Relaxed structures from a DFT study of interstitial H at the I2 stacking fault on (0001) in ZnO (P63mc)

They can include metastable forms and reference structures, such as a clean host or a free molecule. Learned potentials proposed many of the starting structures, and made any amorphous part.

A guest at one site (HO120Zn120, charge +1), relaxed in r2SCAN:
241
Lattice="9.7068 -5.6042 0 0 11.2085 0 -1.6178 -0.934 26.0828" pbc="T T T"
Zn 4.857 -2.799 0.005
Zn 8.094 -2.8 0.004
Zn 0.006 0.004 0.005
Zn 3.238 0.002 0.005
Zn 6.474 0.001 0.002
Zn 1.62 2.804 0.005
Zn 4.857 2.805 0.003
Zn 8.093 2.804 0.005
Zn 0.004 5.607 0.005
Zn 3.238 5.607 0.002
Zn 6.474 5.608 0.005
Zn 1.621 8.411 0.004
O 4.854 -2.801 1.977
O 8.091 -2.802 1.976
O 0.001 0.001 1.978
O 3.235 0.001 1.977
O 6.471 0 1.975
O 1.618 2.803 1.977
O 4.853 2.803 1.976
O 8.09 2.803 1.977
O 0.001 5.605 1.977
O 3.235 5.605 1.975
O 6.472 5.605 1.977
O 1.618 8.409 1.976
Zn 6.472 -3.734 2.603
Zn 1.618 -0.933 2.607
Zn 4.854 -0.933 2.605
Zn 8.089 -0.933 2.603
Zn 0 1.869 2.607
Zn 3.236 1.869 2.604
Zn 6.471 1.868 2.601
Zn 1.618 4.671 2.605
Zn 4.853 4.671 2.601
Zn 8.09 4.671 2.604
Zn 0.001 7.473 2.603
Zn 3.236 7.473 2.603
O 6.469 -3.735 4.579
O 1.615 -0.935 4.583
O 4.851 -0.935 4.582
O 8.087 -0.935 4.58
O -0.003 1.867 4.583
O 3.232 1.867 4.581
O 6.467 1.866 4.578
O 1.615 4.669 4.582
O 4.849 4.669 4.578
O 8.086 4.669 4.581
O -0.001 7.471 4.579
O 3.233 7.472 4.58
Zn 4.851 -2.804 5.202
Zn 8.086 -2.802 5.202
Zn -0.003 -0.001 5.203
Zn 3.233 0 5.202
Zn 6.469 -0.001 5.2
Zn 1.616 2.802 5.202
Zn 4.851 2.801 5.2
Zn 8.086 2.799 5.197
Zn -0.003 5.604 5.202
Zn 3.233 5.604 5.2
Zn 6.466 5.605 5.197
Zn 1.616 8.405 5.202
O 4.848 -2.806 7.183
O 8.083 -2.804 7.183
O -0.007 -0.003 7.186
O 3.231 -0.002 7.185
O 6.467 -0.004 7.181
O 1.613 2.8 7.185
O 4.847 2.799 7.181
O 8.082 2.794 7.177
O -0.007 5.603 7.183
O 3.23 5.604 7.181
O 6.46 5.604 7.177
O 1.612 8.403 7.183
Zn 6.466 -3.739 7.799
Zn 1.613 -0.939 7.795
Zn 4.851 -0.938 7.792
Zn 8.084 -0.937 7.8
Zn -0.007 1.868 7.795
Zn 3.231 1.866 7.797
Zn 6.464 1.864 7.796
Zn 1.612 4.671 7.792
Zn 4.845 4.668 7.796
Zn 8.075 4.663 7.781
Zn -0.006 7.471 7.799
Zn 3.23 7.47 7.8
O 6.467 -3.742 9.785
O 1.61 -0.937 9.784
O 4.851 -0.94 9.777
O 8.084 -0.939 9.786
O -0.007 1.864 9.784
O 3.226 1.863 9.785
O 6.457 1.859 9.781
O 1.611 4.672 9.777
O 4.838 4.664 9.781
O 8.06 4.654 9.763
O -0.008 7.473 9.785
O 3.228 7.471 9.786
Zn 4.85 -2.806 10.394
Zn 8.082 -2.806 10.402
Zn -0.032 -0.018 10.35
Zn 3.238 -0.009 10.379
Zn 6.466 -0.006 10.397
Zn 1.61 2.81 10.379
Zn 4.846 2.798 10.396
Zn 8.074 2.793 10.393
Zn -0.006 5.604 10.394
Zn 3.227 5.604 10.397
Zn 6.455 5.597 10.393
Zn 1.611 8.403 10.402
O -0.06 -0.034 12.348
O 4.849 -2.794 12.385
O 8.085 -2.806 12.397
O 3.228 -0.001 12.388
O 6.46 -0.004 12.391
O 1.613 2.797 12.388
O 4.842 2.796 12.393
O 8.067 2.788 12.385
O 0.004 5.597 12.385
O 3.226 5.597 12.391
O 6.447 5.593 12.385
O 1.612 8.406 12.397
Zn 1.561 0.902 12.813
Zn 8.056 -4.677 12.999
Zn 3.232 -1.873 13.008
Zn 6.467 -1.869 13.013
Zn 4.848 0.933 12.997
Zn 8.088 0.919 12.988
Zn -0.007 3.736 13.008
Zn 3.232 3.733 12.997
Zn 6.46 3.73 13.007
Zn 1.614 6.536 13.013
Zn 4.839 6.547 12.988
Zn -0.023 9.317 12.999
O 1.405 0.811 14.884
O 8.052 -4.682 14.99
O 3.246 -1.849 15.001
O 6.478 -1.845 15.003
O 4.908 0.946 15.004
O 8.138 0.91 14.979
O 0.022 3.736 15.001
O 6.458 3.729 15.007
O 3.273 3.779 15.004
O 1.64 6.533 15.003
O 4.857 6.593 14.979
O -0.029 9.315 14.99
H 2.22 1.278 15.099
Zn 6.466 -3.703 15.639
Zn 8.102 -0.938 15.641
Zn 6.597 1.864 15.631
Zn 8.083 4.667 15.638
Zn 4.913 4.782 15.631
Zn 0.026 7.451 15.639
Zn 3.238 7.486 15.641
Zn 1.594 -1.068 15.664
Zn 4.862 -0.931 15.655
Zn -0.127 1.914 15.664
Zn 1.624 4.677 15.654
Zn 3.846 2.222 15.908
O 6.482 -3.734 17.611
O 1.628 -0.924 17.609
O 4.862 -0.929 17.623
O 8.099 -0.93 17.613
O 0.014 1.873 17.609
O 6.472 1.87 17.602
O 1.626 4.676 17.623
O 4.855 4.67 17.602
O 8.095 4.674 17.609
O 0.006 7.481 17.611
O 3.244 7.479 17.613
O 3.285 1.897 17.681
Zn 1.629 0.941 18.248
Zn 8.094 -4.671 18.264
Zn 3.246 -1.867 18.269
Zn 6.486 -1.87 18.261
Zn 4.907 0.9 18.331
Zn 8.103 0.937 18.263
Zn 0.006 3.745 18.269
Zn 6.48 3.742 18.261
Zn 3.232 3.8 18.331
Zn 4.863 6.549 18.263
Zn 1.623 6.552 18.261
Zn 0.001 9.346 18.264
O 8.101 -4.665 20.226
O 3.244 -1.862 20.231
O 6.48 -1.864 20.227
O 1.633 0.944 20.212
O 8.097 0.941 20.226
O 0.009 3.742 20.231
O 6.479 3.741 20.224
O 1.626 6.544 20.227
O 4.863 6.542 20.226
O 0.01 9.349 20.226
O 4.869 0.935 20.271
O 3.244 3.75 20.271
Zn 6.483 -3.731 20.873
Zn 1.627 -0.924 20.871
Zn 4.864 -0.944 20.892
Zn 8.096 -0.928 20.874
Zn 0.013 1.872 20.871
Zn 3.241 1.872 20.888
Zn 6.492 1.881 20.892
Zn 1.614 4.685 20.892
Zn 4.874 4.683 20.892
Zn 8.098 4.676 20.873
Zn 0.009 7.481 20.873
Zn 3.244 7.476 20.875
O 6.478 -3.732 22.839
O 1.624 -0.928 22.837
O 8.095 -0.93 22.84
O 0.008 1.871 22.837
O 8.095 4.674 22.838
O 0.006 7.478 22.839
O 3.242 7.476 22.84
O 4.86 -0.933 22.853
O 3.241 1.872 22.851
O 6.481 1.874 22.853
O 1.621 4.676 22.853
O 4.863 4.676 22.853
Zn 8.096 -4.666 23.48
Zn 3.237 -1.865 23.484
Zn 6.481 -1.866 23.486
Zn 1.622 0.937 23.487
Zn 4.861 0.938 23.486
Zn 8.099 0.936 23.486
Zn 0.003 3.737 23.484
Zn 3.242 3.742 23.486
Zn 6.481 3.743 23.492
Zn 1.624 6.546 23.486
Zn 4.86 6.547 23.486
Zn 0.006 9.346 23.48
O 8.093 -4.668 25.449
O 0.004 9.344 25.449
O 3.237 -1.866 25.452
O 6.476 -1.866 25.453
O 1.62 0.936 25.454
O 4.857 0.936 25.454
O 8.094 0.936 25.454
O 0.002 3.737 25.452
O 3.239 3.739 25.454
O 6.476 3.74 25.458
O 1.621 6.542 25.454
O 4.857 6.542 25.454

A guest at one site (HO120Zn120, charge +1), relaxed in r2SCAN:
241
Lattice="9.7068 -5.6042 0 0 11.2085 0 -1.6178 -0.934 26.0828" pbc="T T T"
Zn 4.854 -2.802 0.009
Zn 8.09 -2.8 0.007
Zn 0.002 0.002 0.01
Zn 3.235 0 0.007
Zn 6.474 0 0.006
Zn 1.617 2.803 0.007
Zn 4.854 2.804 0.006
Zn 8.092 2.803 0.006
Zn 0 5.606 0.009
Zn 3.236 5.608 0.006
Zn 6.473 5.607 0.006
Zn 1.619 8.408 0.007
O 4.854 -2.801 1.98
O 8.091 -2.801 1.979
O 0.001 0.002 1.981
O 3.236 0.001 1.979
O 6.473 0.001 1.978
O 1.618 2.803 1.979
O 4.854 2.803 1.979
O 8.09 2.804 1.978
O 0.001 5.605 1.98
O 3.236 5.607 1.978
O 6.472 5.606 1.978
O 1.619 8.408 1.979
Zn 6.473 -3.735 2.604
Zn 1.619 -0.932 2.607
Zn 4.855 -0.932 2.606
Zn 8.09 -0.933 2.607
Zn 0.001 1.87 2.607
Zn 3.236 1.869 2.605
Zn 6.472 1.869 2.604
Zn 1.619 4.672 2.606
Zn 4.854 4.672 2.604
Zn 8.09 4.671 2.606
Zn 0.001 7.474 2.604
Zn 3.236 7.474 2.607
O 6.473 -3.735 4.58
O 1.619 -0.932 4.583
O 4.855 -0.931 4.582
O 8.091 -0.933 4.583
O 0.002 1.869 4.583
O 3.237 1.87 4.582
O 6.472 1.869 4.581
O 1.62 4.672 4.582
O 4.854 4.672 4.581
O 8.09 4.671 4.582
O 0.001 7.474 4.58
O 3.237 7.475 4.583
Zn 4.856 -2.8 5.201
Zn 8.09 -2.802 5.201
Zn 0 0.001 5.204
Zn 3.237 0.002 5.202
Zn 6.473 0.001 5.203
Zn 1.619 2.804 5.202
Zn 4.855 2.804 5.201
Zn 8.091 2.802 5.2
Zn 0.002 5.607 5.201
Zn 3.237 5.606 5.203
Zn 6.471 5.607 5.2
Zn 1.618 8.408 5.201
O 4.858 -2.799 7.18
O 8.09 -2.804 7.181
O -0.002 0 7.185
O 3.237 0.001 7.184
O 6.476 0 7.185
O 1.619 2.804 7.184
O 4.855 2.804 7.183
O 8.091 2.8 7.18
O 0.004 5.608 7.18
O 3.237 5.609 7.185
O 6.469 5.608 7.18
O 1.616 8.409 7.181
Zn 6.472 -3.735 7.803
Zn 1.618 -0.933 7.796
Zn 4.856 -0.933 7.795
Zn 8.097 -0.936 7.791
Zn 0 1.869 7.796
Zn 3.237 1.87 7.795
Zn 6.473 1.869 7.795
Zn 1.619 4.673 7.796
Zn 4.855 4.673 7.795
Zn 8.083 4.668 7.791
Zn 0.001 7.474 7.803
Zn 3.237 7.482 7.791
O 6.473 -3.735 9.787
O 1.616 -0.929 9.782
O 4.858 -0.928 9.781
O 8.109 -0.943 9.774
O 0.003 1.865 9.782
O 3.237 1.87 9.782
O 6.471 1.865 9.781
O 1.624 4.673 9.781
O 4.85 4.673 9.781
O 8.072 4.661 9.774
O 0.001 7.474 9.787
O 3.237 7.496 9.774
Zn 4.858 -2.795 10.403
Zn 8.094 -2.806 10.402
Zn -0.02 -0.011 10.367
Zn 3.237 -0.001 10.382
Zn 6.494 -0.01 10.367
Zn 1.617 2.805 10.382
Zn 4.857 2.805 10.382
Zn 8.087 2.798 10.402
Zn 0.008 5.606 10.403
Zn 3.237 5.63 10.367
Zn 6.466 5.606 10.402
Zn 1.616 8.413 10.402
O 4.858 -2.784 12.393
O 8.103 -2.812 12.393
O -0.045 -0.025 12.361
O 3.237 0.013 12.39
O 6.519 -0.025 12.361
O 1.629 2.798 12.391
O 4.844 2.798 12.391
O 8.077 2.793 12.393
O 0.018 5.6 12.393
O 6.456 5.6 12.393
O 3.237 5.659 12.361
O 1.616 8.425 12.393
Zn 1.554 0.898 12.903
Zn 4.92 0.898 12.903
Zn 3.237 3.813 12.903
Zn 8.069 -4.675 13.018
Zn 3.237 -1.864 13.017
Zn 6.489 -1.882 13.018
Zn 8.112 0.929 13.018
Zn 0.004 3.736 13.017
Zn 6.47 3.736 13.017
Zn 1.614 6.562 13.018
Zn 4.86 6.562 13.018
Zn -0.015 9.327 13.018
O 1.599 0.924 14.95
O 4.875 0.924 14.949
Zn 3.237 1.87 14.898
O 3.237 3.761 14.949
O 8.09 -4.673 15.004
O 3.237 -1.858 15.004
O 6.476 -1.864 15.004
O 8.09 0.931 15.004
O 0.009 3.733 15.004
O 6.465 3.733 15.004
O 1.623 6.542 15.004
O 4.851 6.542 15.004
O -0.002 9.344 15.004
Zn 6.472 -3.735 15.631
Zn 1.616 -0.944 15.633
Zn 4.858 -0.944 15.633
Zn 8.095 -0.935 15.637
Zn -0.01 1.873 15.633
Zn 6.484 1.873 15.633
Zn 1.611 4.68 15.633
Zn 4.863 4.68 15.633
Zn 8.085 4.669 15.637
Zn 0.001 7.474 15.631
Zn 3.237 7.479 15.637
H 3.235 1.87 16.919
O 6.472 -3.735 17.606
O 1.619 -0.93 17.608
O 4.854 -0.93 17.608
O 8.092 -0.934 17.613
O 0.003 1.868 17.608
O 6.47 1.868 17.608
O 1.621 4.67 17.608
O 4.852 4.67 17.608
O 8.088 4.67 17.613
O 0.001 7.474 17.606
O 3.237 7.476 17.613
O 3.236 1.87 17.882
Zn 8.078 -4.671 18.252
Zn 3.237 -1.869 18.259
Zn 6.48 -1.876 18.252
Zn 1.5 0.867 18.348
Zn 4.972 0.868 18.348
Zn 8.102 0.933 18.252
Zn -0.001 3.739 18.259
Zn 6.474 3.739 18.259
Zn 3.237 3.874 18.348
Zn 1.614 6.552 18.252
Zn 4.859 6.552 18.252
Zn -0.007 9.332 18.252
O 8.092 -4.666 20.221
O 3.237 -1.866 20.227
O 6.469 -1.866 20.221
O 8.088 0.938 20.221
O 0.002 3.737 20.227
O 6.472 3.737 20.227
O 1.618 6.537 20.221
O 4.855 6.537 20.221
O 0.004 9.343 20.221
O 1.611 0.931 20.281
O 4.862 0.931 20.28
O 3.237 3.746 20.281
Zn 6.472 -3.735 20.868
Zn 1.619 -0.952 20.897
Zn 4.854 -0.952 20.897
Zn 8.086 -0.93 20.868
Zn -0.016 1.88 20.897
Zn 3.237 1.87 20.903
Zn 6.489 1.88 20.897
Zn 1.602 4.681 20.897
Zn 4.872 4.681 20.897
Zn 8.094 4.674 20.868
Zn 0.001 7.474 20.868
Zn 3.237 7.47 20.868
O 6.472 -3.735 22.835
O 8.09 -0.932 22.836
O 8.09 4.672 22.836
O 0.001 7.474 22.835
O 3.237 7.473 22.836
O 1.618 -0.937 22.857
O 4.855 -0.937 22.857
O -0.003 1.872 22.857
O 3.236 1.87 22.863
O 6.476 1.872 22.857
O 1.615 4.674 22.857
O 4.858 4.674 22.857
Zn 8.084 -4.672 23.486
Zn 3.237 -1.872 23.493
Zn 6.478 -1.87 23.486
Zn 1.615 0.934 23.491
Zn 4.858 0.934 23.491
Zn 8.095 0.932 23.486
Zn -0.004 3.741 23.493
Zn 3.236 3.742 23.491
Zn 6.477 3.741 23.493
Zn 1.619 6.546 23.486
Zn 4.854 6.546 23.486
Zn -0.005 9.339 23.486
O 8.088 -4.67 25.454
O 3.237 -1.868 25.459
O 6.474 -1.868 25.454
O 1.618 0.935 25.459
O 4.856 0.935 25.459
O 8.092 0.935 25.454
O -0.001 3.739 25.459
O 3.237 3.739 25.459
O 6.474 3.739 25.459
O 1.619 6.542 25.454
O 4.854 6.542 25.454
O -0.001 9.341 25.454

A guest at one site (HO120Zn120, charge +1), relaxed in r2SCAN:
241
Lattice="9.7068 -5.6042 0 0 11.2085 0 -1.6178 -0.934 26.0828" pbc="T T T"
Zn 0 0 0.008
O 4.853 -2.802 1.953
O 8.089 -2.801 1.967
O 0 0 2.013
O 3.237 -0.001 1.967
O 6.471 0 1.953
O 1.618 2.803 1.967
O 4.853 2.802 1.953
O 8.088 2.801 1.968
O 0 5.604 1.953
O 3.236 5.604 1.953
O 6.47 5.603 1.968
O 1.619 8.406 1.967
Zn 6.466 -3.733 2.57
Zn 1.637 -0.945 2.577
Zn 4.86 -0.938 2.569
Zn 8.089 -0.927 2.569
Zn 0 1.89 2.577
Zn 3.241 1.871 2.57
Zn 6.465 1.864 2.569
Zn 1.618 4.678 2.569
Zn 4.847 4.666 2.569
Zn 8.07 4.659 2.577
Zn 0 7.466 2.57
Zn 3.242 7.468 2.569
O 6.469 -3.735 4.556
O 1.624 -0.938 4.598
O 4.858 -0.939 4.553
O 8.091 -0.927 4.553
O 0 1.875 4.598
O 3.239 1.87 4.556
O 6.465 1.866 4.553
O 1.616 4.677 4.553
O 4.849 4.665 4.553
O 8.083 4.666 4.598
O 0 7.469 4.556
O 3.243 7.471 4.553
Zn 0 0 4.993
Zn 4.851 -2.801 5.183
Zn 8.066 -2.784 5.171
Zn 3.263 0.011 5.172
Zn 6.471 0 5.171
Zn 1.641 2.82 5.171
Zn 4.856 2.803 5.183
Zn 8.085 2.773 5.171
Zn 0 5.602 5.183
Zn 3.236 5.604 5.171
Zn 6.444 5.615 5.171
Zn 1.622 8.377 5.172
O 4.848 -2.799 7.164
O 8.057 -2.777 7.154
O 3.274 0.015 7.154
O 6.471 0 7.151
O 1.651 2.828 7.154
O 4.859 2.805 7.164
O 8.083 2.761 7.154
O 0 5.597 7.164
O 3.236 5.604 7.151
O 6.433 5.62 7.154
O 1.624 8.366 7.154
O 0 0 7.375
Zn 6.459 -3.729 7.812
Zn 1.81 -1.045 7.8
Zn 4.885 -0.941 7.808
Zn 8.079 -0.903 7.808
Zn 6.45 1.844 7.808
Zn 3.249 1.875 7.812
Zn 0 2.09 7.799
Zn 7.897 4.559 7.799
Zn 1.628 4.701 7.808
Zn 4.822 4.663 7.808
Zn 3.258 7.448 7.808
Zn 0 7.457 7.812
H -0.002 0 8.35
O 6.472 -3.736 9.778
O 1.6 -0.924 9.758
O 4.85 -0.932 9.777
O 8.09 -0.939 9.777
O 0.001 1.847 9.757
O 3.236 1.868 9.778
O 6.476 1.871 9.777
O 1.618 4.665 9.777
O 4.858 4.672 9.777
O 8.108 4.681 9.757
O 0.001 7.473 9.778
O 3.233 7.475 9.777
Zn 4.853 -2.801 10.426
Zn 8.087 -2.805 10.427
Zn 3.235 0.004 10.427
Zn 6.472 0 10.427
Zn 1.621 2.799 10.427
Zn 4.855 2.803 10.426
Zn 8.093 2.801 10.427
Zn 0.001 5.603 10.426
Zn 3.236 5.604 10.427
Zn 6.473 5.608 10.427
Zn 1.615 8.405 10.427
Zn 0.001 0 10.514
O 4.855 -2.803 12.396
O 8.092 -2.805 12.395
O 0.001 0 12.441
O 3.232 -0.001 12.395
O 6.472 0 12.396
O 1.615 2.799 12.395
O 4.852 2.801 12.396
O 8.09 2.806 12.395
O 0.001 5.606 12.396
O 3.236 5.604 12.396
O 6.476 5.603 12.395
O 1.618 8.41 12.395
Zn 3.239 -1.87 13.045
Zn 6.472 -1.868 13.042
Zn 4.854 0.933 13.042
Zn 8.089 0.934 13.042
Zn 0 3.739 13.045
Zn 3.235 3.736 13.042
Zn 6.469 3.734 13.044
Zn 1.619 6.538 13.042
Zn 4.854 6.537 13.042
Zn 8.076 -4.663 13.064
Zn 1.631 0.941 13.064
Zn 0.001 9.325 13.064
O 8.087 -4.669 15.029
O 3.236 -1.868 15.016
O 6.472 -1.868 15.014
O 1.62 0.935 15.03
O 4.854 0.934 15.014
O 8.089 0.934 15.014
O 0 3.736 15.016
O 3.236 3.736 15.014
O 6.472 3.736 15.015
O 1.618 6.538 15.014
O 4.854 6.538 15.014
O 0 9.338 15.029
Zn 6.467 -3.734 15.662
Zn 1.62 -0.936 15.663
Zn 4.854 -0.934 15.656
Zn 8.089 -0.934 15.656
Zn 0 1.87 15.663
Zn 3.241 1.871 15.662
Zn 6.472 1.867 15.656
Zn 1.619 4.67 15.656
Zn 4.854 4.67 15.656
Zn 8.087 4.669 15.663
Zn 0 7.466 15.662
Zn 3.236 7.471 15.656
O 6.47 -3.736 17.631
O 1.618 -0.935 17.633
O 4.854 -0.934 17.627
O 8.089 -0.934 17.627
O 0 1.868 17.633
O 3.237 1.868 17.632
O 6.472 1.868 17.627
O 1.618 4.67 17.627
O 4.854 4.67 17.627
O 8.089 4.67 17.632
O 0 7.471 17.631
O 3.236 7.472 17.627
Zn 8.089 -4.671 18.264
Zn 3.237 -1.869 18.263
Zn 6.472 -1.868 18.263
Zn 1.618 0.934 18.264
Zn 4.855 0.933 18.263
Zn 8.088 0.934 18.263
Zn 0 3.737 18.263
Zn 3.236 3.737 18.263
Zn 6.47 3.735 18.263
Zn 1.619 6.538 18.263
Zn 4.853 6.537 18.263
Zn 0 9.34 18.264
O 8.089 -4.672 20.238
O 3.236 -1.868 20.237
O 6.472 -1.869 20.237
O 1.618 0.934 20.239
O 4.855 0.934 20.237
O 8.089 0.935 20.238
O 0 3.735 20.237
O 3.237 3.737 20.237
O 6.472 3.736 20.237
O 1.618 6.539 20.237
O 4.854 6.537 20.238
O -0.001 9.341 20.238
Zn 6.472 -3.737 20.865
Zn 1.617 -0.935 20.865
Zn 4.854 -0.934 20.862
Zn 8.089 -0.934 20.863
Zn -0.001 1.867 20.865
Zn 3.236 1.868 20.862
Zn 6.472 1.87 20.866
Zn 1.618 4.67 20.862
Zn 4.856 4.67 20.866
Zn 8.089 4.67 20.868
Zn 0 7.473 20.865
Zn 3.236 7.472 20.863
O 6.474 -3.739 22.844
O 1.615 -0.936 22.844
O 4.854 -0.934 22.841
O 8.089 -0.933 22.842
O -0.003 1.866 22.844
O 3.235 1.867 22.841
O 6.472 1.871 22.845
O 1.618 4.67 22.841
O 4.857 4.669 22.845
O 8.089 4.67 22.847
O 0 7.475 22.844
O 3.237 7.471 22.842
Zn 8.089 -4.673 23.473
Zn 3.235 -1.868 23.459
Zn 6.472 -1.869 23.459
Zn 1.617 0.933 23.462
Zn 4.854 0.934 23.459
Zn 8.089 0.935 23.462
Zn 0 3.735 23.459
Zn 3.237 3.736 23.459
Zn 6.474 3.737 23.473
Zn 1.617 6.539 23.459
Zn 4.855 6.537 23.462
Zn -0.002 9.342 23.473
O 3.234 -1.867 25.441
O 6.471 -1.871 25.441
O 1.617 0.933 25.445
O 4.856 0.935 25.441
O 8.089 0.935 25.446
O 0 3.734 25.441
O 3.238 3.737 25.441
O 1.616 6.539 25.441
O 4.855 6.538 25.446
O 8.089 -4.677 25.459
O 6.477 3.739 25.459
O -0.005 9.343 25.459
Zn 6.47 -3.735 26.061
Zn 1.619 -0.933 26.061
Zn 4.854 -0.934 26.052
Zn 8.089 -0.935 26.052
Zn 0.001 1.869 26.061
Zn 3.237 1.868 26.052
Zn 6.471 1.866 26.061
Zn 1.618 4.67 26.052
Zn 4.852 4.671 26.061
Zn 0 7.471 26.061
Zn 3.235 7.473 26.052
